Relaxed point defects in ZrMo2O8 (P-31c)

Each is one defect in a periodic cell, named by the atoms that it adds and removes. Nearby atoms may have rearranged, and its site needn't be the most stable one. Unless it was free, the lattice is the bulk crystal's, which may come from another functional.

Mo in place of one O atom (Mo13O47Zr6, charge +2, atomic moments summing to 1.8 μB), loosely relaxed in r2SCAN+rVV10:
66
Lattice="-5.0604 -8.7648 0 -10.1207 0 0 0 0 -11.394" pbc="T T T"
Zr -5.095 -8.665 -11.328
Zr -4.999 -2.822 -10.881
O -11.036 -7.229 -10.754
O -11.032 -4.274 -10.781
O -8.427 -5.756 -10.657
O -13.481 -8.708 -10.184
O -5.981 -7.231 -10.156
O -0.872 -1.48 -10.236
O -5.823 -4.399 -9.833
O -5.903 -1.305 -9.844
Mo -11.78 -8.472 -9.712
Mo -6.937 -5.798 -9.65
Mo -11.614 -3.036 -9.686
O -3.268 -2.887 -9.698
O -8.313 -3.381 -9.185
O -8.734 -8.238 -9.112
O -12.939 -5.673 -9.07
O -11.764 -7.996 -8.073
O -10.909 -3.297 -8.086
O -7.297 -5.984 -8.001
Mo -8.847 -3.101 -7.598
Mo -8.575 -8.649 -7.473
Mo -13.308 -5.963 -7.432
O -4.33 -1.495 -7.283
O -14.356 -7.376 -7.194
O -9.221 -1.408 -7.094
O -1.798 -0.104 -7.051
O -4.277 -4.596 -6.968
O -7.056 -3.182 -6.571
O -9.398 -7.474 -6.417
O -11.869 -5.848 -6.359
O -9.2 -4.478 -6.271
Zr -5 -2.933 -6.065
Zr -0.044 -0.011 -5.895
Zr -10.178 -5.99 -5.206
Mo -7.675 -4.075 -4.926
O -5.824 -1.407 -4.852
O -3.386 -3.027 -4.812
O -5.823 -7.292 -4.723
O -10.915 -1.559 -4.671
O -8.366 -0.016 -4.712
O -8.173 -5.863 -4.378
O -10.983 -4.379 -4.123
O -11.015 -7.416 -3.955
Mo -1.795 -2.86 -3.971
Mo -6.791 -0.233 -3.95
Mo -6.205 -5.759 -3.775
O -7.998 -2.866 -3.571
O -4.165 -5.503 -3.362
O -3.405 -0.495 -3.417
O -2.017 -2.638 -2.297
O -6.995 -0.799 -2.314
O -6.593 -5.593 -2.129
Mo -3.332 -0.155 -1.757
O -11.881 -5.705 -1.67
Mo -3.522 -5.651 -1.701
Mo -8.174 -2.679 -1.688
O -9.243 -7.35 -1.569
O -9.147 -4.16 -1.475
O -6.696 -8.672 -1.231
O -14.236 -7.181 -1.052
O -9.277 -1.426 -1.122
O -4.188 -1.394 -0.774
O -4.098 -4.309 -0.722
O -6.772 -2.941 -0.668
Zr -10.047 -5.79 -0.509

Mo in place of one O atom (Mo13O47Zr6, charge +4), loosely relaxed in r2SCAN+rVV10:
66
Lattice="-5.0604 -8.7648 0 -10.1207 0 0 0 0 -11.394" pbc="T T T"
Zr -5.13 -8.62 -11.339
Zr -4.999 -2.784 -10.825
O -11.029 -7.235 -10.661
O -11.087 -4.258 -10.737
O -8.458 -5.693 -10.569
O -13.506 -8.728 -10.204
O -5.949 -7.185 -10.173
O -0.879 -1.463 -10.22
O -5.89 -4.323 -9.785
O -5.915 -1.276 -9.775
Mo -11.84 -8.475 -9.658
Mo -6.926 -5.78 -9.628
Mo -11.592 -3.009 -9.646
O -3.241 -2.883 -9.62
O -8.575 -8.296 -9.183
O -8.364 -3.098 -9.213
O -13.057 -5.86 -9.14
O -11.881 -8.011 -8.003
O -7.271 -5.966 -7.981
O -10.806 -3.315 -8.036
Mo -8.849 -2.967 -7.602
Mo -8.482 -8.618 -7.525
Mo -13.274 -6.054 -7.467
O -4.352 -1.393 -7.255
O -9.12 -1.313 -7.181
O -4.259 -7.377 -7.02
O -4.209 -4.643 -7.043
O -1.728 -0.15 -7.026
O -7.053 -3.217 -6.758
O -9.282 -7.348 -6.578
O -11.766 -5.793 -6.483
O -9.17 -4.291 -6.187
Zr -4.93 -2.969 -6.21
Zr -5.162 -8.735 -5.757
Zr -10.156 -5.994 -5.306
Mo -7.594 -3.905 -4.957
O -3.354 -3.039 -4.933
O -6.072 -1.88 -4.78
O -10.853 -1.669 -4.705
O -8.352 -0.097 -4.712
O -8.015 -5.726 -4.585
O -5.921 -7.366 -4.524
O -10.877 -7.627 -4.209
O -11.004 -4.503 -4.112
Mo -1.785 -2.955 -4.032
Mo -6.756 -0.371 -4.024
Mo -6.172 -5.724 -3.743
O -8.168 -2.918 -3.518
O -3.513 -0.514 -3.388
O -4.216 -5.392 -3.345
O -2.079 -2.712 -2.38
O -6.978 -0.79 -2.362
O -6.682 -5.612 -2.149
Mo -3.518 -5.611 -1.67
Mo -3.37 -0.151 -1.74
O -11.883 -5.7 -1.632
Mo -8.211 -2.686 -1.623
O -9.255 -7.322 -1.537
O -6.714 -8.704 -1.253
O -9.151 -4.132 -1.342
O -4.131 -7.152 -1.092
O -9.269 -1.407 -1.107
O -4.197 -1.385 -0.729
O -4.099 -4.319 -0.644
O -6.77 -2.869 -0.648
Zr -10.075 -5.84 -0.416

Mo in place of one O atom (Mo13O47Zr6, charge +6, atomic moments summing to 1.9 μB), loosely relaxed in r2SCAN+rVV10:
66
Lattice="-5.0604 -8.7648 0 -10.1207 0 0 0 0 -11.394" pbc="T T T"
O -8.3 -5.814 -10.794
O -11.103 -4.434 -10.614
O -10.805 -7.573 -10.53
O -5.873 -7.187 -10.503
O -1.143 -1.525 -10.318
O -8.411 -0.109 -10.348
O -3.681 -3.124 -9.884
O -5.929 -1.766 -9.875
Mo -11.881 -3.094 -9.758
Mo -7.033 -6.2 -9.707
Mo -6.751 -0.038 -9.737
O -6.167 -4.685 -9.238
O -8.808 -3.136 -8.988
O -13.058 -6.024 -8.946
O -7.888 -7.408 -8.534
Mo -5.188 -3.048 -8.523
O -11.84 -8.49 -8.086
O -11.572 -3.236 -8.111
O -4.288 -1.433 -7.52
Mo -13.406 -5.851 -7.312
Mo -8.534 -3.042 -7.334
Mo -8.437 -8.625 -7.239
O -4.243 -4.189 -7.207
O -6.637 -2.872 -7.174
O -4.347 -7.192 -6.827
O -9.287 -1.565 -6.708
O -9.106 -4.542 -6.568
O -1.898 -0.3 -6.492
O -11.894 -5.843 -6.391
O -9.33 -7.634 -6.164
Zr -5.035 -2.852 -5.562
Zr -10.035 -0.008 -5.519
Zr -10.167 -5.777 -5.178
O -3.198 -2.852 -4.864
O -5.946 -4.397 -4.812
O -5.845 -1.245 -4.767
O -6.027 -7.32 -4.521
O -13.472 -8.62 -4.363
O -10.792 -1.393 -4.192
O -8.41 -5.838 -4.099
O -10.895 -4.241 -4.117
O -10.995 -7.217 -3.963
Mo -6.651 -5.797 -3.886
Mo -1.728 -2.759 -3.807
Mo -6.735 -0.023 -3.775
O -3.337 -0.375 -3.559
O -3.73 -5.649 -3.532
O -7.942 -2.953 -3.409
O -6.277 -5.693 -2.228
O -2.143 -2.73 -2.164
O -6.726 -0.457 -2.139
Mo -3.632 -5.949 -1.867
Mo -3.365 -0.073 -1.893
Mo -8.409 -3.071 -1.786
O -9.281 -7.32 -1.599
O -9.414 -4.514 -1.601
O -12.008 -6.055 -1.476
O -14.382 -7.554 -1.448
O -6.78 -8.696 -1.274
O -9.431 -1.676 -1.331
O -4.305 -1.368 -1.011
O -4.22 -4.56 -0.856
O -6.963 -3.209 -0.704
Zr -10.303 -5.953 -0.436
Zr -5.071 -2.925 -0.19
Zr -10.125 -0.191 -0.182

Mo in place of one O atom (Mo13O47Zr6, charge -4), loosely relaxed in r2SCAN+rVV10:
66
Lattice="-5.0604 -8.7648 0 -10.1207 0 0 0 0 -11.394" pbc="T T T"
Zr -5.037 -2.931 -10.868
O -13.353 -8.679 -10.548
O -10.969 -4.262 -10.537
O -10.775 -7.294 -10.415
O -5.729 -7.146 -10.302
O -8.393 -5.626 -10.325
O -0.917 -1.249 -10.318
O -3.178 -2.863 -9.82
Mo -11.828 -8.518 -9.663
O -5.941 -1.32 -9.742
Mo -11.529 -2.837 -9.619
O -13.124 -5.901 -9.371
O -8.922 -2.699 -9.38
Mo -6.92 -6.125 -9.272
O -8.393 -8.615 -9.171
Mo -5.84 -4.215 -8.494
O -12.2 -8.036 -8.019
O -11.147 -2.967 -7.931
Mo -13.458 -6.13 -7.711
Mo -8.649 -3.129 -7.727
O -7.356 -6.78 -7.618
Mo -8.35 -8.6 -7.461
O -4.227 -4.463 -7.236
O -6.791 -2.934 -7.212
O -4.219 -1.422 -7.172
O -4.46 -7.433 -7.011
O -9.271 -4.642 -6.924
O -9.057 -1.638 -6.659
O -1.73 -0.4 -6.719
O -9.618 -7.562 -6.647
O -12.039 -5.762 -6.545
Zr -5.006 -2.882 -6.032
Zr -10.042 -0.149 -5.751
Zr -10.261 -5.897 -5.633
O -5.939 -4.454 -4.965
O -3.261 -2.92 -4.909
O -5.914 -1.395 -4.876
O -5.913 -7.362 -4.528
O -8.429 -5.936 -4.481
O -13.445 -8.709 -4.438
O -10.889 -4.327 -4.357
O -10.902 -1.489 -4.28
O -11.001 -7.298 -4.193
Mo -6.693 -5.824 -4.098
Mo -1.77 -2.916 -3.917
Mo -6.695 -0.12 -3.902
O -3.53 -5.307 -3.361
O -7.858 -2.789 -3.353
O -3.692 -0.555 -3.291
O -6.518 -5.582 -2.414
O -2.112 -2.974 -2.231
O -6.657 -0.469 -2.213
Mo -3.389 -5.631 -1.689
Mo -8.215 -2.786 -1.681
Mo -3.439 -0.084 -1.661
O -6.744 -8.682 -1.359
O -9.218 -7.231 -1.414
O -4.174 -7.211 -1.413
O -9.178 -4.275 -1.41
O -11.79 -5.831 -1.285
O -9.298 -1.434 -1.264
O -4.218 -4.404 -0.666
O -6.763 -2.924 -0.626
O -4.152 -1.247 -0.534
Zr -9.949 -5.731 -0.158
Zr -5.08 -8.587 -0.116

Mo in place of one O atom (Mo13O47Zr6, charge +3, atomic moments summing to 0.9 μB), loosely relaxed in r2SCAN+rVV10:
66
Lattice="-5.0604 -8.7648 0 -10.1207 0 0 0 0 -11.394" pbc="T T T"
Zr -5.09 -8.658 -11.332
Zr -4.999 -2.827 -10.875
O -11.048 -4.279 -10.782
O -11.043 -7.242 -10.737
O -8.45 -5.718 -10.629
O -13.487 -8.735 -10.176
O -5.989 -7.239 -10.175
O -10.985 -1.504 -10.239
O -5.841 -4.399 -9.833
O -5.89 -1.314 -9.823
Mo -11.789 -8.496 -9.696
Mo -11.605 -3.048 -9.687
O -3.251 -2.889 -9.692
Mo -6.94 -5.808 -9.649
O -8.703 -8.235 -9.124
O -12.959 -5.693 -9.074
O -8.297 -3.293 -9.125
O -11.775 -8.017 -8.059
O -10.861 -3.32 -8.066
O -7.285 -5.994 -7.999
Mo -8.899 -3.05 -7.562
Mo -8.542 -8.639 -7.486
Mo -13.312 -5.963 -7.432
O -4.3 -1.482 -7.295
O -9.163 -1.372 -7.159
O -14.355 -7.375 -7.15
O -1.761 -0.117 -7.067
O -4.279 -4.595 -6.978
O -7.068 -3.189 -6.582
O -9.364 -7.462 -6.43
O -11.85 -5.831 -6.385
O -9.184 -4.44 -6.278
Zr -4.989 -2.915 -6.095
Zr -5.147 -8.707 -5.83
Zr -10.192 -6.021 -5.218
Mo -7.647 -4.07 -4.937
O -5.849 -1.422 -4.877
O -3.389 -3.036 -4.833
O -5.885 -7.287 -4.679
O -10.901 -1.578 -4.709
O -8.386 -0.038 -4.711
O -8.192 -5.831 -4.372
O -10.971 -4.388 -4.145
O -11.019 -7.427 -3.966
Mo -1.792 -2.873 -3.998
Mo -6.798 -0.244 -3.966
Mo -6.209 -5.71 -3.754
O -8.01 -2.888 -3.571
O -4.178 -5.498 -3.366
O -3.411 -0.505 -3.42
O -2.015 -2.651 -2.327
O -6.989 -0.829 -2.341
O -6.606 -5.484 -2.123
Mo -3.326 -0.177 -1.759
O -11.878 -5.709 -1.671
Mo -3.519 -5.652 -1.703
Mo -8.19 -2.706 -1.673
O -9.226 -7.362 -1.552
O -9.157 -4.159 -1.465
O -6.686 -8.705 -1.238
O -14.237 -7.185 -1.067
O -9.266 -1.437 -1.128
O -4.188 -1.417 -0.781
O -4.1 -4.319 -0.719
O -6.804 -2.905 -0.63
Zr -10.06 -5.844 -0.483

Mo in place of one O atom (Mo13O47Zr6, charge +1, atomic moments summing to 0.9 μB), loosely relaxed in r2SCAN+rVV10:
66
Lattice="-5.0604 -8.7648 0 -10.1207 0 0 0 0 -11.394" pbc="T T T"
Zr -5.076 -8.711 -11.383
Zr -5.026 -2.832 -10.885
O -11.03 -7.242 -10.76
O -11.035 -4.294 -10.772
O -8.421 -5.783 -10.653
O -0.876 -1.502 -10.281
O -13.479 -8.705 -10.199
O -5.97 -7.257 -10.181
O -5.815 -4.425 -9.835
O -5.911 -1.309 -9.835
Mo -11.78 -8.472 -9.717
Mo -6.921 -5.836 -9.66
Mo -11.628 -3.044 -9.692
O -3.28 -2.881 -9.704
O -8.317 -3.387 -9.174
O -8.744 -8.26 -9.095
O -12.917 -5.65 -9.065
O -11.765 -7.985 -8.077
O -10.917 -3.272 -8.088
O -7.273 -6.03 -8.009
Mo -8.864 -3.099 -7.591
Mo -8.583 -8.67 -7.454
Mo -13.295 -5.964 -7.43
O -4.348 -1.508 -7.265
O -14.34 -7.382 -7.207
O -9.223 -1.407 -7.063
O -4.262 -4.599 -6.955
O -1.807 -0.138 -7.038
O -7.058 -3.198 -6.563
O -9.391 -7.488 -6.393
O -11.868 -5.851 -6.351
O -9.214 -4.5 -6.301
Zr -5.019 -2.955 -6.038
Zr -5.11 -8.748 -5.875
Zr -10.154 -5.979 -5.192
Mo -7.654 -4.111 -4.921
O -5.825 -1.384 -4.868
O -5.831 -7.231 -4.803
O -3.383 -3.016 -4.806
O -8.392 -0.011 -4.67
O -10.927 -1.527 -4.636
O -8.217 -5.852 -4.315
O -10.993 -4.358 -4.129
O -11.035 -7.402 -3.965
Mo -1.8 -2.842 -3.955
Mo -6.795 -0.227 -3.944
Mo -6.177 -5.695 -3.785
O -7.946 -2.86 -3.55
O -4.144 -5.469 -3.373
O -3.426 -0.516 -3.419
O -2.034 -2.643 -2.277
O -6.949 -0.76 -2.298
O -6.602 -5.542 -2.134
Mo -3.346 -0.16 -1.759
O -11.879 -5.714 -1.67
Mo -3.519 -5.642 -1.707
Mo -8.159 -2.693 -1.704
O -9.263 -7.365 -1.577
O -9.165 -4.172 -1.467
O -6.711 -8.655 -1.248
O -9.284 -1.393 -1.189
O -14.243 -7.17 -1.069
O -4.184 -1.394 -0.755
O -4.077 -4.303 -0.715
O -6.747 -2.956 -0.674
Zr -10.033 -5.773 -0.518

Mo in place of one O atom (Mo13O47Zr6, charge +5, atomic moments summing to 2.8 μB), loosely relaxed in r2SCAN+rVV10:
66
Lattice="-5.0604 -8.7648 0 -10.1207 0 0 0 0 -11.394" pbc="T T T"
O -8.31 -5.734 -10.778
O -10.811 -7.543 -10.561
O -11.065 -4.406 -10.612
O -5.864 -7.155 -10.522
O -1.117 -1.49 -10.254
O -8.414 -0.087 -10.31
O -3.622 -3.095 -9.958
O -5.945 -1.729 -9.957
Mo -7.022 -6.164 -9.714
Mo -11.867 -3.082 -9.742
Mo -6.731 -0.03 -9.748
O -6.148 -4.691 -9.201
O -13.123 -5.987 -8.965
O -8.75 -3.147 -8.975
O -7.856 -7.367 -8.529
Mo -5.145 -3.027 -8.531
O -11.785 -8.491 -8.093
O -11.6 -3.255 -8.088
O -4.227 -1.378 -7.665
Mo -8.419 -8.608 -7.264
Mo -13.439 -5.858 -7.315
Mo -8.495 -3.051 -7.315
O -4.265 -4.249 -7.099
O -6.638 -2.874 -7.09
O -4.369 -7.225 -6.84
O -9.287 -1.582 -6.711
O -9.098 -4.555 -6.559
O -1.884 -0.303 -6.498
O -11.906 -5.874 -6.415
O -9.37 -7.648 -6.193
Zr -5.095 -2.956 -5.521
Zr -10.041 -0.024 -5.545
Zr -10.179 -5.81 -5.231
O -3.225 -2.826 -4.869
O -5.804 -1.275 -4.745
O -5.993 -4.384 -4.591
O -6.006 -7.364 -4.475
O -13.459 -8.64 -4.406
O -10.934 -4.29 -4.152
O -10.789 -1.437 -4.222
O -8.431 -5.891 -4.122
O -11.002 -7.242 -3.982
Mo -6.691 -5.878 -3.81
Mo -1.738 -2.791 -3.84
Mo -6.734 -0.049 -3.792
O -3.285 -0.286 -3.587
O -3.794 -5.675 -3.488
O -8.072 -2.83 -3.471
O -2.14 -2.757 -2.192
O -6.446 -5.83 -2.135
O -6.758 -0.448 -2.146
Mo -3.336 -0.055 -1.913
Mo -3.595 -5.949 -1.825
Mo -8.424 -3.026 -1.826
O -9.243 -7.304 -1.577
O -9.397 -4.49 -1.635
O -11.96 -5.993 -1.492
O -14.334 -7.547 -1.384
O -6.758 -8.731 -1.265
O -9.435 -1.671 -1.256
O -4.305 -1.381 -1.118
O -4.281 -4.593 -0.845
O -6.911 -3.196 -0.845
Zr -10.261 -5.922 -0.42
Zr -5.059 -2.888 -0.201
Zr -10.125 -0.176 -0.114

Mo in place of one O atom (Mo13O47Zr6, charge +7, atomic moments summing to 0.9 μB), loosely relaxed in r2SCAN+rVV10:
66
Lattice="-5.0604 -8.7648 0 -10.1207 0 0 0 0 -11.394" pbc="T T T"
O -8.278 -5.814 -10.784
O -11.092 -4.446 -10.603
O -10.812 -7.591 -10.531
O -5.877 -7.164 -10.484
O -1.15 -1.541 -10.317
O -8.424 -0.108 -10.337
Mo -11.867 -3.11 -9.751
O -3.704 -3.145 -9.833
O -5.941 -1.794 -9.822
Mo -7.026 -6.185 -9.697
Mo -6.766 -0.041 -9.732
O -6.118 -4.609 -9.242
O -8.812 -3.145 -8.989
O -13.04 -6.032 -8.949
O -7.883 -7.385 -8.536
Mo -5.182 -3.07 -8.521
O -11.844 -8.482 -8.083
O -11.55 -3.244 -8.106
O -4.317 -1.472 -7.565
Mo -8.448 -8.633 -7.266
Mo -13.377 -5.858 -7.313
Mo -8.543 -3.027 -7.336
O -4.228 -4.167 -7.25
O -6.614 -2.841 -7.218
O -4.335 -7.177 -6.826
O -9.3 -1.554 -6.724
O -9.083 -4.526 -6.557
O -1.921 -0.312 -6.518
O -11.867 -5.854 -6.401
O -9.326 -7.653 -6.184
Zr -5.041 -2.844 -5.545
Zr -10.03 0.001 -5.503
Zr -10.158 -5.762 -5.155
O -5.957 -4.413 -4.863
O -3.198 -2.858 -4.887
O -5.856 -1.238 -4.779
O -6.04 -7.324 -4.529
O -13.472 -8.614 -4.357
O -10.801 -1.386 -4.201
O -8.405 -5.846 -4.091
O -10.898 -4.231 -4.111
O -10.984 -7.212 -3.963
Mo -6.647 -5.794 -3.893
Mo -1.739 -2.75 -3.809
Mo -6.731 -0.014 -3.772
O -3.749 -5.64 -3.533
O -3.346 -0.393 -3.545
O -7.918 -2.989 -3.4
O -6.254 -5.674 -2.239
O -2.16 -2.718 -2.169
O -6.715 -0.455 -2.14
Mo -3.657 -5.941 -1.868
Mo -3.368 -0.078 -1.881
Mo -8.406 -3.088 -1.783
O -9.281 -7.321 -1.594
O -9.41 -4.531 -1.589
O -12.03 -6.053 -1.482
O -14.395 -7.55 -1.442
O -9.433 -1.685 -1.352
O -6.784 -8.687 -1.256
O -4.305 -1.356 -0.971
O -4.214 -4.552 -0.832
O -6.974 -3.205 -0.677
Zr -10.33 -5.971 -0.456
Zr -5.081 -2.925 -0.189
Zr -10.12 -0.212 -0.206

Mo in place of one O atom (Mo13O47Zr6, charge -3, atomic moments summing to 0.8 μB), loosely relaxed in r2SCAN+rVV10:
66
Lattice="-5.0604 -8.7648 0 -10.1207 0 0 0 0 -11.394" pbc="T T T"
Zr -5.067 -2.934 -10.89
O -13.357 -8.688 -10.551
O -10.975 -4.253 -10.528
O -10.794 -7.292 -10.41
O -5.739 -7.153 -10.314
O -8.403 -5.628 -10.336
O -0.898 -1.27 -10.316
O -3.209 -2.866 -9.814
Mo -11.835 -8.525 -9.665
O -5.95 -1.323 -9.733
Mo -11.566 -2.835 -9.629
O -8.88 -2.723 -9.352
Mo -6.924 -6.121 -9.285
O -13.15 -5.914 -9.346
O -8.39 -8.632 -9.182
Mo -5.795 -4.239 -8.485
O -12.207 -8.075 -8.021
O -11.176 -2.982 -7.956
Mo -13.472 -6.121 -7.678
Mo -8.605 -3.127 -7.703
O -7.343 -6.784 -7.638
Mo -8.346 -8.608 -7.474
O -4.181 -4.435 -7.201
O -6.755 -2.931 -7.219
O -4.203 -1.424 -7.164
O -4.456 -7.429 -7.001
O -9.265 -4.637 -6.947
O -9.61 -7.555 -6.673
O -1.717 -0.402 -6.737
O -9.049 -1.656 -6.649
O -12.034 -5.772 -6.549
Zr -4.986 -2.873 -6.002
Zr -10.053 -0.155 -5.736
Zr -10.247 -5.904 -5.639
O -5.935 -4.453 -4.965
O -3.257 -2.9 -4.87
O -5.912 -1.393 -4.867
O -5.911 -7.365 -4.537
O -8.426 -5.926 -4.495
O -13.446 -8.7 -4.449
O -10.881 -4.33 -4.365
O -10.894 -1.487 -4.274
O -10.995 -7.291 -4.204
Mo -6.691 -5.825 -4.105
Mo -1.753 -2.921 -3.905
Mo -6.697 -0.109 -3.907
O -3.528 -5.295 -3.352
O -7.884 -2.773 -3.361
O -3.703 -0.538 -3.272
O -6.531 -5.584 -2.421
O -2.085 -2.972 -2.219
O -6.666 -0.445 -2.219
Mo -3.391 -5.633 -1.686
Mo -8.24 -2.792 -1.692
Mo -3.447 -0.078 -1.646
O -6.748 -8.677 -1.363
O -9.224 -7.225 -1.413
O -4.168 -7.215 -1.415
O -9.201 -4.274 -1.424
O -11.796 -5.821 -1.287
O -9.306 -1.433 -1.278
O -4.218 -4.396 -0.669
O -6.772 -2.912 -0.656
O -4.17 -1.238 -0.52
Zr -9.955 -5.733 -0.152
Zr -5.089 -8.583 -0.124

Mo in place of one Zr atom (Mo13O48Zr5, charge +2), relaxed in r2SCAN+rVV10:
66
Lattice="-5.0604 -8.7648 0 -10.1207 0 0 0 0 -11.394" pbc="T T T"
Zr -5.056 -2.923 -11.092
O -10.904 -7.374 -10.513
O -8.406 -5.762 -10.508
O -11.047 -4.42 -10.488
O -10.893 -1.354 -10.36
O -8.565 -0.01 -10.353
O -5.833 -7.432 -10.337
O -5.868 -4.55 -10.046
O -3.244 -2.822 -10.039
O -6.049 -1.413 -10.028
Mo -11.886 -8.61 -9.706
Mo -6.844 -5.997 -9.704
Mo -11.623 -2.938 -9.702
O -8.37 -8.214 -9.126
O -13.056 -6.176 -9.126
O -8.942 -3.146 -9.125
O -11.822 -8.441 -8.027
O -7.019 -6.009 -8.025
O -11.519 -3.061 -8.021
Mo -8.449 -8.596 -7.454
Mo -13.349 -5.912 -7.456
Mo -8.574 -3.007 -7.454
O -4.142 -4.387 -7.284
O -6.798 -2.975 -7.27
O -4.247 -1.386 -7.27
O -4.264 -7.237 -6.877
O -9.209 -1.439 -6.9
O -1.719 -0.057 -6.88
O -9.283 -7.318 -6.523
O -11.83 -5.826 -6.517
O -9.264 -4.356 -6.504
Zr -5.061 -2.923 -6.105
Zr -5.061 -8.761 -5.72
Zr -10.124 -5.839 -5.307
O -5.915 -4.42 -4.92
O -3.342 -2.925 -4.91
O -5.914 -1.441 -4.902
O -10.921 -1.52 -4.551
O -13.466 -8.713 -4.545
O -5.97 -7.323 -4.523
O -10.953 -7.369 -4.13
O -8.386 -5.804 -4.132
O -11.029 -4.365 -4.114
Mo -6.607 -5.759 -3.963
Mo -1.833 -2.842 -3.963
Mo -6.741 -0.169 -3.963
O -3.604 -5.625 -3.405
O -8.113 -2.854 -3.401
O -3.47 -0.314 -3.403
O -6.196 -5.617 -2.3
O -2.155 -2.529 -2.302
O -6.843 -0.597 -2.299
Mo -3.546 -5.801 -1.729
Mo -8.308 -2.785 -1.727
Mo -3.32 -0.171 -1.729
O -9.128 -7.363 -1.358
O -11.932 -5.935 -1.355
O -9.299 -4.213 -1.34
O -9.351 -1.337 -1.164
O -6.61 -8.75 -1.15
O -4.28 -7.414 -1.139
O -4.123 -4.339 -0.907
O -6.766 -3.014 -0.884
O -4.29 -1.388 -0.882
Zr -10.118 -5.844 -0.3
Mo -10.12 -0.002 -0.059
